Relaxed surfaces of In2O3 (R-3c)

Miller indices refer to the conventional cell with roughly a = 5.5 Å, c = 14.5 Å. A slab's termination, or an adsorbate's site, needn't be the most stable one. Unless it was free, the lattice is the bulk crystal's, which may come from another functional.

A (01-12) slab (20 In and 30 O atoms), relaxed in r2SCAN+rVV10 with the first 18 atoms held:
50
Lattice="5.4974 0 0 0 5.7793 0 0 0 32.6138" pbc="T T F"
In 2.749 1.712 13.182
In 0 4.602 13.182
O 4.683 2.527 13.508
O 3.564 5.417 13.508
O 1.934 1.463 15.127
O 0.815 4.352 15.127
In 0 2.277 15.453
In 2.749 5.167 15.453
O 4.378 0.687 16.307
O 3.868 3.577 16.307
In 2.749 1.987 17.161
In 0 4.877 17.161
O 0.815 2.802 17.486
O 1.934 5.692 17.486
O 3.564 1.738 19.106
O 4.683 4.627 19.106
In 0 2.552 19.431
In 2.749 5.442 19.431
O 1.928 0.79 7.197
O 0.821 3.68 7.197
In 0.121 1.724 7.563
In 2.627 4.614 7.563
O 4.382 0.116 8.231
O 3.864 3.006 8.231
In 2.767 1.414 9.158
In 5.48 4.304 9.158
O 0.824 2.216 9.577
O 1.925 5.106 9.577
O 3.565 1.187 11.121
O 4.682 4.076 11.121
In -0.001 1.999 11.492
In 2.749 4.888 11.492
O 1.121 0.413 12.352
O 1.627 3.303 12.352
O 1.121 0.962 20.261
O 1.627 3.851 20.261
In 2.749 2.266 21.122
In -0.001 5.156 21.122
O 3.565 0.188 21.493
O 4.682 3.078 21.493
O 1.925 2.048 23.037
O 0.824 4.938 23.037
In 5.48 2.851 23.456
In 2.767 5.74 23.456
O 4.382 1.259 24.382
O 3.864 4.148 24.382
In 2.627 2.54 25.051
In 0.121 5.43 25.051
O 1.928 0.585 25.417
O 0.821 3.475 25.417
